Relaxed crystal structures

BiFeO (P2/c), relaxed in r2SCAN+rVV10:
{"group": "P2/c", "cell": {"a": 11.429, "b": 3.154, "c": 6.198, "beta": 98.93}, "sites": [["Bi", "4g", 0.1471, 0.0418, 0.0494], ["Fe", "4g", 0.393, 0.2353, 0.5631], ["O", "4g", 0.4114, 0.2508, 0.8796]]}

Bi5Ru2O12 (C2/m), relaxed in r2SCAN+rVV10:
{"group": "C2/m", "cell": {"a": 12.735, "b": 5.921, "c": 7.521, "beta": 107.43}, "sites": [["Bi", "2a", 0, 0, 0], ["Bi", "4i", 0.3058, 0, 0.1437], ["Bi", "4i", 0.306, 0, 0.6669], ["Ru", "4h", 0, 0.2359, 0.5], ["O", "4i", -0.0007, 0, 0.687], ["O", "4i", 0.4994, 0, 0.6706], ["O", "8j", 0.1542, 0.2515, 0.0783], ["O", "8j", 0.1598, 0.2521, 0.5838]]}

PbBi2NiO6 (P21/c), relaxed in r2SCAN+rVV10:
{"group": "P2_1/c", "cell": {"a": 5.489, "b": 5.983, "c": 9.661, "beta": 124.51}, "sites": [["Pb", "2a", 0, 0, 0], ["Bi", "4e", 0.2552, 0.0504, 0.7435], ["Ni", "2d", 0.5, 0, 0.5], ["O", "4e", 0.1368, 0.0419, 0.2605], ["O", "4e", 0.2217, 0.6771, 0.0462], ["O", "4e", 0.3877, 0.1926, 0.0566]]}

Bi5Os2O12 (C2/m), relaxed in r2SCAN+rVV10:
{"group": "C2/m", "cell": {"a": 13.072, "b": 5.701, "c": 7.824, "beta": 109.69}, "sites": [["Bi", "2a", 0, 0, 0], ["Bi", "4i", 0.3026, 0, 0.1519], ["Bi", "4i", 0.3063, 0, 0.6774], ["Os", "4h", 0, 0.2204, 0.5], ["O", "4i", -0.0085, 0, 0.6917], ["O", "4i", 0.4985, 0, 0.6591], ["O", "8j", 0.1537, 0.2496, 0.0887], ["O", "8j", 0.1601, 0.2434, 0.6071]]}

Gd2BiO2 (I4/mmm), relaxed in r2SCAN+rVV10:
{"group": "I4/mmm", "cell": {"a": 3.892, "c": 13.54}, "sites": [["Gd", "4e", 0, 0, 0.3342], ["Bi", "2a", 0, 0, 0], ["O", "4d", 0, 0.5, 0.25]]}
